Relaxed surfaces of Ta2V2C3 (C2/m)

Miller indices refer to the conventional cell with roughly a = 10.3 Å, b = 3.1 Å, c = 5.2 Å, beta = 105.7°. A slab's termination, or an adsorbate's site, needn't be the most stable one. Unless it was free, the lattice is the bulk crystal's, which may come from another functional.

A (31-1) slab (12 C, 8 Ta and 8 V atoms), relaxed in RPBE:
28
Lattice="6.0906 0 0 2.52 5.9777 0 0 0 21.9675" pbc="T T F"
C 5.86 3.037 7.548
C 2.553 5.974 7.524
C 2.792 2.927 7.576
V 1.218 1.641 7.7
Ta 4.447 1.435 7.758
Ta 4.22 4.516 7.757
V 7.423 4.34 7.871
V 5.794 3.07 9.693
Ta 0.168 0.059 9.879
C 4.523 1.456 9.852
Ta 2.793 2.866 9.935
C 7.305 4.435 9.886
C 4.273 4.461 9.862
V 5.792 5.821 10.065
V 4.205 4.536 11.902
Ta 4.685 1.514 12.032
C 2.955 2.923 12.116
Ta 7.31 4.32 12.089
C 2.692 5.922 12.081
C 5.725 5.896 12.106
V 1.684 1.31 12.275
V 0.055 0.039 14.097
Ta 3.03 2.944 14.209
Ta 5.778 5.841 14.21
V 6.259 2.738 14.267
C 1.618 1.342 14.419
C 4.685 1.452 14.392
C 7.445 4.383 14.443

A (31-1) slab with CO added as an adsorbate (13 C, 1 O, 8 Ta and 8 V atoms), relaxed in RPBE with the first 14 atoms held:
30
Lattice="6.0906 0 0 2.52 5.9777 0 0 0 21.9675" pbc="T T F"
C 2.792 2.927 6.326
C 5.86 3.037 6.298
C 2.553 5.974 6.274
Ta 4.447 1.435 6.508
V 1.218 1.641 6.45
Ta 4.22 4.516 6.507
V 7.423 4.34 6.621
V 5.794 3.07 8.443
Ta 0.168 0.059 8.629
C 4.523 1.456 8.602
C 7.305 4.435 8.636
C 4.273 4.461 8.612
Ta 2.793 2.866 8.685
V 5.792 5.821 8.815
V 4.207 4.544 10.625
Ta 4.686 1.517 10.789
C 2.702 5.935 10.833
C 2.971 2.932 10.879
Ta 7.321 4.323 10.853
C 5.732 5.889 10.881
V 1.718 1.313 11.033
V 0.072 0.044 12.846
Ta 3.085 2.931 13.019
Ta 5.732 5.776 13.041
C 4.715 1.413 13.118
V 6.253 2.775 13.073
C 7.481 4.384 13.127
C 1.609 1.385 13.159
C 4.532 4.43 14.158
O 3.886 3.806 15.031
